Relaxed point defects in Nb4O5 (P42/nmc)

Each is one defect in a periodic cell, named by the atoms that it adds and removes. Nearby atoms may have rearranged, and its site needn't be the most stable one. Unless it was free, the lattice is the bulk crystal's, which may come from another functional.

One interstitial He atom (HeNb32O40), relaxed in r2SCAN with the lattice free:
73
Lattice="0 -0.0002 9.6287 6.6693 -6.6698 4.8142 6.6741 6.6743 4.8145" pbc="T T T"
Nb 3.004 1.647 2.637
O 3.092 -0.264 3.622
O 5.005 1.648 3.625
Nb 5.004 -3.049 4.605
Nb 5.004 -0.319 4.599
Nb 5.006 3.615 4.599
Nb 1.673 0.285 5.043
O 6.426 -3.595 6.029
O 1.684 -1.673 6.028
O 8.323 -1.67 6.028
O 3.584 0.227 6.028
O 6.423 0.23 6.028
O 3.587 3.066 6.028
O 6.426 3.069 6.028
O 8.326 4.969 6.028
Nb 3.642 -1.685 7.013
Nb 6.366 -1.685 7.013
Nb 6.368 4.981 7.013
Nb 6.973 -5.023 7.452
Nb 3.038 1.647 7.457
Nb 6.973 1.649 7.457
Nb 9.702 1.649 7.451
O 6.913 -3.114 8.435
O 9.76 -3.109 8.436
O 3.094 -0.266 8.434
O 6.918 -0.267 8.435
O 9.769 -0.257 8.435
O 5.005 1.648 8.431
O 11.677 1.65 8.435
O 6.917 3.561 8.434
O 9.769 3.558 8.435
O 6.918 6.409 8.435
Nb 5.004 -3.055 9.418
Nb 5.004 -0.354 9.42
Nb 11.676 -0.325 9.42
Nb 5.007 3.649 9.42
Nb 8.342 -3.661 9.857
Nb 1.658 0.282 9.857
Nb 8.352 0.284 9.858
Nb 8.352 3.014 9.857
O 6.432 -3.601 10.841
O 8.357 -1.704 10.842
O 3.522 0.165 10.843
O 6.486 0.167 10.843
O 10.254 0.221 10.844
O 13.096 0.225 10.844
He 5.005 1.648 10.841
O 3.524 3.128 10.843
O 6.488 3.13 10.843
O 10.257 3.076 10.844
Nb 3.639 -1.7 11.827
Nb 6.368 -1.7 11.827
Nb 10.313 -1.689 11.828
Nb 6.371 4.995 11.828
Nb 6.978 -5.023 12.265
Nb 7.006 1.649 12.266
Nb 9.707 1.649 12.266
O 6.91 -3.117 13.249
O 9.762 -3.107 13.249
O 9.767 -0.26 13.25
O 11.677 1.65 13.249
O 9.766 3.561 13.25
O 6.916 6.411 13.25
O 6.92 -0.265 13.25
O 6.919 3.559 13.251
Nb 11.676 -0.32 14.232
Nb 8.327 -3.658 14.672
Nb 8.338 0.287 14.672
Nb 8.338 3.011 14.672
O 10.248 0.227 15.655
O 13.102 0.23 15.655
O 10.251 3.07 15.655
Nb 10.311 -1.675 16.642

One interstitial F atom (FNb32O40, net moment 0.3 μB), relaxed in r2SCAN with the lattice free:
73
Lattice="-0.0072 0.0002 -9.6767 -6.6524 6.6895 4.8331 6.6538 6.6911 -4.8333" pbc="T T T"
Nb 3.635 5.034 -12.311
O 3.093 3.592 -10.901
O 3.077 6.454 -10.879
Nb 4.995 6.398 -9.896
F 0.402 8.374 -9.918
Nb 1.666 3.025 -9.486
Nb 1.664 6.859 -9.423
Nb 1.662 9.896 -9.425
O -0.233 0.254 -8.479
O -0.237 3.115 -8.484
O 1.699 5.054 -8.536
O 3.563 6.945 -8.47
O -0.255 6.85 -8.416
O -0.247 9.902 -8.411
Nb -0.335 4.998 -7.465
Nb 3.669 5.028 -7.467
Nb -0.347 11.753 -7.453
Nb 0.309 1.685 -7.053
Nb 3.019 8.377 -7.054
Nb 0.287 8.377 -7.01
O -1.687 1.696 -6.052
O -3.579 3.616 -6.054
O 0.248 3.585 -6.058
O 3.1 3.601 -6.061
O 0.242 6.449 -6.05
O -3.563 6.462 -6.076
O 3.092 6.469 -6.063
O -1.65 8.362 -6.065
O 0.238 10.296 -6.045
Nb -1.657 3.655 -5.078
Nb -1.667 6.385 -5.082
Nb 4.989 6.398 -5.057
Nb -1.668 10.375 -5.07
Nb -4.988 7.035 -4.654
Nb 1.683 3.045 -4.638
Nb 1.673 7.003 -4.644
Nb 1.67 9.749 -4.645
O -0.229 0.27 -3.65
O -0.236 3.099 -3.656
O -4.924 5.005 -3.705
O 1.653 5.033 -3.682
O -3.079 6.939 -3.654
O -0.234 6.957 -3.656
O -0.228 9.798 -3.651
O -3.081 3.114 -3.643
O 3.563 6.95 -3.629
O -3.084 9.811 -3.648
Nb -0.287 5.001 -2.668
Nb -0.302 11.75 -2.654
Nb -2.991 5.033 -2.647
Nb 0.292 8.378 -2.313
Nb 0.312 1.685 -2.222
Nb -3.615 8.374 -2.228
Nb 3.024 8.375 -2.221
O -1.68 1.697 -1.253
O -1.71 8.357 -1.314
O -3.566 3.6 -1.236
O 0.238 3.581 -1.233
O 0.253 6.35 -1.24
O -6.41 6.481 -1.22
O -3.559 6.451 -1.235
O 0.25 10.393 -1.237
Nb -1.663 3.653 -0.236
Nb -1.654 6.368 -0.249
Nb -1.652 10.395 -0.235
Nb -4.973 7.016 0.194
O -3.082 3.106 1.197
O -4.967 5.027 1.151
O -3.061 6.94 1.186
O -3.066 9.813 1.194
Nb -3.026 5.028 2.18
Nb -3.618 8.375 2.604
O -6.419 6.485 3.606

One interstitial Ni atom (Nb32NiO40), relaxed in r2SCAN with the lattice free:
73
Lattice="-0.0002 0.0114 9.6561 6.7139 -6.6452 4.8198 6.7191 6.6502 -4.8201" pbc="T T T"
O 8.385 4.975 -3.588
Nb 6.408 4.981 -2.613
O 6.968 3.556 -1.194
O 6.945 6.409 -1.188
Nb 5.046 3.607 -0.192
Nb 1.622 0.319 0.182
Nb 8.465 0.321 0.182
Nb 8.423 3.026 0.214
O 8.421 -1.674 1.233
O 3.444 0.219 1.161
O 6.64 0.22 1.16
O 10.342 0.244 1.206
O 13.174 0.249 1.206
O 3.572 3.07 1.214
O 6.52 3.074 1.215
Nb 10.397 -1.665 2.207
Nb 3.628 -1.647 2.197
Nb 6.457 -1.648 2.195
Ni 5.046 0.561 2.177
Nb 6.413 4.971 2.198
Nb 9.818 1.682 2.639
Nb 2.929 1.69 2.671
Nb 7.158 1.697 2.672
O 3.129 -3.072 3.611
O 6.954 -3.072 3.61
O 9.834 -3.088 3.625
O 3.024 -0.237 3.643
O 7.067 -0.237 3.64
O 9.863 -0.236 3.632
O 6.997 3.58 3.64
O 6.945 6.404 3.616
O 5.049 1.683 3.726
Nb 5.043 -2.999 4.603
Nb 5.043 -0.287 4.639
Nb 11.76 -0.314 4.613
Nb 5.046 3.638 4.632
Nb 8.381 -3.62 5.032
Nb 1.655 0.302 5.071
Nb 8.433 0.303 5.07
Nb 8.421 3.04 5.073
O 3.622 -3.549 6.024
O 6.467 -3.544 6.023
O 1.682 -1.654 6.047
O 8.404 -1.653 6.046
O 3.593 0.247 6.035
O 6.493 0.249 6.035
O 10.342 0.238 6.043
O 13.176 0.241 6.044
O 3.603 3.09 6.042
O 6.489 3.092 6.041
Nb 3.675 -1.651 7.026
Nb 6.411 -1.65 7.026
Nb 10.393 -1.676 7.017
Nb 6.988 -4.965 7.458
Nb 3.042 1.67 7.464
Nb 7.046 1.672 7.464
Nb 9.791 1.677 7.457
O 3.108 -0.23 8.438
O 6.982 -0.231 8.438
O 9.863 -0.24 8.435
O 5.044 1.668 8.426
O 5.04 -4.982 8.481
O 3.135 -3.065 8.459
O 6.947 -3.066 8.458
O 9.807 -3.068 8.458
Nb 5.043 -2.992 9.438
Nb 5.042 -0.289 9.407
Nb 11.759 -0.299 9.433
Nb 8.382 -3.609 9.892
O 3.618 -3.538 10.867
O 6.468 -3.536 10.867
Nb 7.011 -4.971 12.277
O 5.041 -4.973 13.252

One interstitial Co atom (CoNb32O40, net moment 2 μB), relaxed in r2SCAN with the lattice free:
73
Lattice="-0.0001 0.0001 9.6479 6.6811 -6.6811 4.8238 6.6816 6.6815 -4.8239" pbc="T T T"
Nb 6.267 5.01 -2.683
O 6.908 3.562 -1.209
Co 8.353 5.007 -1.209
Nb 5.007 3.646 -0.205
Nb 1.674 0.297 0.223
Nb 8.356 0.28 0.211
Nb 8.356 2.921 0.264
O 3.609 0.238 1.201
O 6.454 0.232 1.202
O 10.259 0.232 1.202
O 13.101 0.237 1.202
O 3.584 3.098 1.203
O 6.449 3.075 1.204
O 10.264 3.074 1.203
O 1.678 -1.666 1.33
Nb 3.759 -1.671 2.134
Nb 6.406 -1.672 2.195
Nb 10.307 -1.671 2.194
Nb 6.385 5.009 2.184
Nb 3.037 1.676 2.613
Nb 6.991 1.659 2.642
Nb 9.721 1.658 2.641
O 3.121 -3.119 3.613
O 6.927 -3.1 3.626
O 9.781 -3.099 3.626
O 0.227 -0.225 3.616
O 3.119 -0.227 3.614
O 6.928 -0.244 3.626
O 9.782 -0.244 3.626
O 5.009 1.663 3.614
O 6.925 3.58 3.614
Nb 5.022 -3.035 4.616
Nb 5.022 -0.309 4.616
Nb 11.687 -0.309 4.618
Nb 5.005 3.645 4.587
Nb 8.354 -3.657 5.044
Nb 8.355 0.312 5.044
Nb 8.355 3.039 5.045
Nb 1.675 0.413 5.095
O 1.68 -1.668 5.899
O 6.443 -3.584 6.026
O 8.354 -1.673 6.026
O 6.444 0.238 6.026
O 10.265 0.238 6.026
O 3.584 0.264 6.028
O 3.578 3.108 6.027
O 6.421 3.103 6.025
Nb 3.643 -1.672 7.006
Nb 6.37 -1.673 7.008
Nb 10.339 -1.672 7.008
Nb 6.992 -5.005 7.437
Nb 6.992 1.661 7.434
Nb 9.718 1.66 7.435
Nb 3.04 1.68 7.465
O 5.019 -5.018 8.44
O 3.105 -3.103 8.438
O 6.927 -3.1 8.427
O 9.783 -3.099 8.426
O 0.243 -0.241 8.438
O 3.104 -0.241 8.438
O 6.928 -0.246 8.427
O 9.783 -0.245 8.426
O 5.02 1.674 8.438
Nb 5.026 -3.038 9.413
Nb 5.026 -0.305 9.412
Nb 11.685 -0.306 9.412
Nb 8.355 -3.621 9.858
O 3.608 -3.581 10.848
O 6.446 -6.419 10.853
O 6.453 -3.573 10.85
O 8.356 -1.671 10.85
Nb 6.989 -5 12.288
O 5.009 -5.008 13.261

One interstitial Cl atom (ClNb32O40), relaxed in r2SCAN with the lattice free:
73
Lattice="0 0 -9.6355 -6.722 6.722 4.8177 6.7258 6.7258 -4.8177" pbc="T T T"
Nb 3.683 5.032 -12.271
Nb 3.08 8.409 -11.837
O 3.125 3.602 -10.866
O 3.138 6.488 -10.857
Nb 5.059 6.43 -9.876
Nb 1.645 3.072 -9.444
Nb 1.682 7.033 -9.443
Nb 1.682 9.785 -9.444
O 3.612 6.978 -8.458
O -0.236 0.239 -8.438
O -0.233 3.132 -8.439
O 3.356 3.389 -8.448
O 1.607 5.138 -8.448
O -0.241 6.985 -8.448
O -0.239 9.833 -8.448
O 1.611 11.683 -8.448
Nb -3.04 5.063 -7.453
Nb -0.288 5.063 -7.453
Nb 3.673 5.099 -7.452
Nb -0.287 11.754 -7.453
Nb 0.315 1.685 -7.02
Nb -3.626 8.408 -7.024
Nb 0.299 8.409 -7.024
Nb 3.083 8.41 -7.043
O -1.663 8.408 -6.313
O -1.665 1.684 -6.039
O -3.586 3.605 -6.039
O 0.257 3.606 -6.039
O 3.143 3.62 -6.031
O -3.596 6.494 -6.048
O 0.27 6.493 -6.048
O 3.152 6.502 -6.039
O 0.269 10.323 -6.048
Nb -1.664 3.665 -5.059
Nb -1.665 6.368 -5.033
Nb 5.06 6.433 -5.036
Nb -1.662 10.448 -5.033
Nb 1.713 3.062 -4.625
Nb -5.077 7.02 -4.626
Nb 1.75 7.023 -4.626
Nb 1.75 9.797 -4.626
O -0.22 0.255 -3.64
O -3.111 3.114 -3.64
O -0.217 3.116 -3.64
O 1.788 4.957 -3.63
O -3.366 6.706 -3.63
O 0.039 6.706 -3.63
O 3.629 6.962 -3.621
Cl -1.663 8.408 -3.63
O 0.039 10.111 -3.63
Nb -3.052 4.995 -2.634
Nb -0.278 4.995 -2.634
Nb -0.275 11.821 -2.634
Nb 0.312 1.685 -2.225
Nb -3.703 8.407 -2.228
Nb 0.376 8.41 -2.228
O -1.665 1.684 -1.221
O -3.574 3.594 -1.222
O 0.243 3.593 -1.222
O -6.466 6.486 -1.222
O -3.578 6.476 -1.213
O 0.252 6.474 -1.213
O 0.251 10.341 -1.213
O -1.663 8.408 -0.947
Nb -1.665 3.662 -0.218
Nb -1.664 6.446 -0.236
Nb -1.663 10.37 -0.236
Nb -5.009 7.032 0.192
O -3.095 3.13 1.197
O -4.938 5.134 1.187
O -3.088 6.984 1.187
O -3.086 9.831 1.187
O -6.478 6.497 3.596
